Relaxed structures from a DFT study of the aqueous cleavage of the Si-Br bond of Si(SiH3)3-Br (a cluster model of silicon after a halogen's etch) by HF; 1 further explicit water

They can include metastable forms and fragments. Learned potentials proposed many of the starting structures.

The reactants' complex (1 Br, 1 F, 12 H, 1 O and 4 Si atoms, singlet), relaxed in B3LYP-D4 in a continuum of water:
19
pbc="F F F"
Si -1.39 -0.758 -1.686
Si 0.603 0.275 -1.002
Si 2.28 -1.197 -0.277
Si 0.339 2.186 0.344
Br 1.459 1.065 -3.014
F -2.997 0.404 1.985
O -0.702 -0.527 1.713
H -2.359 0.288 -2.106
H -1.991 -1.576 -0.604
H -1.093 -1.633 -2.85
H 3.531 -0.427 -0.053
H 1.898 -1.883 0.983
H 2.523 -2.214 -1.334
H 0.924 1.96 1.69
H 1.035 3.332 -0.294
H -1.102 2.517 0.487
H -2.093 0.033 1.891
H -0.732 -1.496 1.647
H -0.133 -0.346 2.48

The products' complex (1 Br, 1 F, 12 H, 1 O and 4 Si atoms, singlet), relaxed in B3LYP-D4 in a continuum of water:
19
pbc="F F F"
Si -0.019 2.883 -0.685
Si 0.21 1.06 0.784
Si -1.785 -0.121 1.188
Si 2.104 -0.281 0.397
Br -0.418 -0.301 -2.044
F 0.54 1.786 2.26
O -0.377 -3.199 -1.18
H 0.993 2.853 -1.771
H 0.185 4.143 0.088
H -1.375 2.943 -1.289
H -1.628 -1.582 0.972
H -2.905 0.375 0.349
H -2.17 0.078 2.617
H 2.845 0.138 -0.819
H 1.758 -1.721 0.282
H 3.028 -0.138 1.561
H -1.079 -3.342 -0.511
H -0.386 -2.18 -1.46
H 0.479 -3.392 -0.742

An intermediate (1 Br, 1 F, 12 H, 1 O and 4 Si atoms, singlet), relaxed in B3LYP-D4 in a continuum of water:
19
pbc="F F F"
Si 1.634 -1.343 -0.733
Si -0.098 0.215 -0.51
Si -2.123 -0.562 0.369
Si -0.134 2.065 -1.941
Br -1.046 -1.088 -2.809
F 0.506 1.055 0.952
O 0.916 0.036 3.168
H 2.357 -1.169 -2.019
H 1.119 -2.733 -0.65
H 2.629 -1.17 0.368
H -2.197 -2.044 0.319
H -3.285 0.008 -0.36
H -2.251 -0.159 1.802
H 0.335 3.289 -1.227
H -1.511 2.333 -2.429
H 0.763 1.856 -3.106
H 0.082 -0.354 3.499
H 1.562 -0.694 3.064
H 0.742 0.458 2.242
